Relaxed structures: Fm-3m Pt(111) on P63/mmc Ho(0001)

7 cells of Pt(111) on 4 of Ho(0001), with [3-1-2] along [11-20]; the film is strained by −2.4% and −2.4% in the plane and +3.4% along its normal. The learned potential PET-MAD placed the film on the substrate, for up to three pairs of terminations. DFT then relaxed up to 6 Å on each side of the interface, with the rest of the substrate held and the rest of the film rigid, and the same atoms of each slab alone.

The interface (Ho20Pt42), relaxed in r2SCAN+rVV10:
62
Lattice="7.1894 0 0 -3.5947 6.2262 0 0 0 40.32" pbc="T T F"
Ho 1.798 1.025 7.329
Ho 5.392 1.025 7.329
Ho 0 4.138 7.329
Ho 3.595 4.138 7.329
Ho 0.001 2.072 10.086
Ho 3.595 2.072 10.086
Ho -1.797 5.186 10.086
Ho 1.798 5.186 10.086
Ho 1.797 1.038 12.959
Ho 5.392 1.038 12.959
Ho 0 4.151 12.959
Ho 3.595 4.151 12.959
Ho 0.008 2.072 15.674
Ho 3.606 2.08 15.74
Ho -1.8 5.185 15.739
Ho 1.81 5.178 15.739
Ho 5.411 1.028 18.75
Ho 1.806 1.058 18.747
Ho -0.014 4.149 18.747
Ho 3.599 4.154 18.963
Pt 0.012 0.54 20.841
Pt 3.597 1.523 20.826
Pt -1.326 2.839 20.834
Pt 1.334 2.851 20.83
Pt -1.312 5.467 20.826
Pt 1.32 5.471 20.827
Pt 3.599 4.151 21.57
Pt 3.594 0.006 23.317
Pt 6.157 0.905 23.416
Pt 1.534 1.784 23.414
Pt -0.511 3.566 23.417
Pt 4.134 2.627 23.607
Pt 1.997 4.455 23.601
Pt -2.542 5.395 23.601
Pt 2.064 0.33 25.838
Pt 4.625 1.176 25.842
Pt -0.007 2.091 25.825
Pt 0.485 4.761 25.838
Pt 2.554 2.971 25.889
Pt -2.051 3.866 25.889
Pt 3.074 5.657 25.887
Pt 0.504 0.611 28.189
Pt 3.072 1.501 28.189
Pt 5.64 2.39 28.189
Pt 1.018 3.28 28.189
Pt 3.586 4.169 28.189
Pt -1.036 5.059 28.189
Pt 1.531 5.948 28.189
Pt 3.588 0.015 30.52
Pt 6.156 0.905 30.52
Pt 1.534 1.794 30.52
Pt 4.102 2.684 30.52
Pt -0.52 3.573 30.52
Pt 2.048 4.463 30.52
Pt -2.574 5.352 30.52
Pt 2.045 0.31 32.893
Pt 4.612 1.199 32.893
Pt -0.01 2.089 32.893
Pt 2.558 2.978 32.893
Pt -2.064 3.868 32.893
Pt 0.504 4.757 32.893
Pt 3.072 5.646 32.893

The strained slab of Fm-3m Pt(111) alone (Pt42), relaxed in r2SCAN+rVV10:
42
Lattice="7.1894 0 0 -3.5947 6.2262 0 0 0 25.6" pbc="T T F"
Pt 0.455 0.606 6.971
Pt 3.022 1.495 6.971
Pt 5.59 2.384 6.971
Pt 0.968 3.274 6.971
Pt 3.536 4.163 6.972
Pt -1.086 5.053 6.972
Pt 1.482 5.942 6.971
Pt 3.575 0.012 9.316
Pt 6.142 0.902 9.316
Pt 1.521 1.791 9.316
Pt 4.088 2.681 9.316
Pt -0.534 3.57 9.316
Pt 2.034 4.46 9.316
Pt -2.588 5.349 9.316
Pt 2.058 0.307 11.643
Pt 4.626 1.197 11.643
Pt 0.004 2.086 11.643
Pt 2.572 2.976 11.643
Pt -2.05 3.865 11.643
Pt 0.518 4.755 11.643
Pt 3.085 5.644 11.643
Pt 0.533 0.603 13.962
Pt 3.101 1.493 13.962
Pt 5.668 2.382 13.962
Pt 1.047 3.272 13.962
Pt 3.614 4.161 13.962
Pt -1.007 5.051 13.962
Pt 1.56 5.94 13.962
Pt 3.617 0.008 16.293
Pt 6.185 0.897 16.293
Pt 1.563 1.786 16.293
Pt 4.131 2.676 16.293
Pt -0.491 3.565 16.293
Pt 2.076 4.455 16.293
Pt -2.545 5.344 16.293
Pt 2.073 0.302 18.666
Pt 4.641 1.191 18.666
Pt 0.019 2.081 18.666
Pt 2.587 2.97 18.666
Pt -2.035 3.86 18.666
Pt 0.533 4.749 18.666
Pt 3.1 5.639 18.666
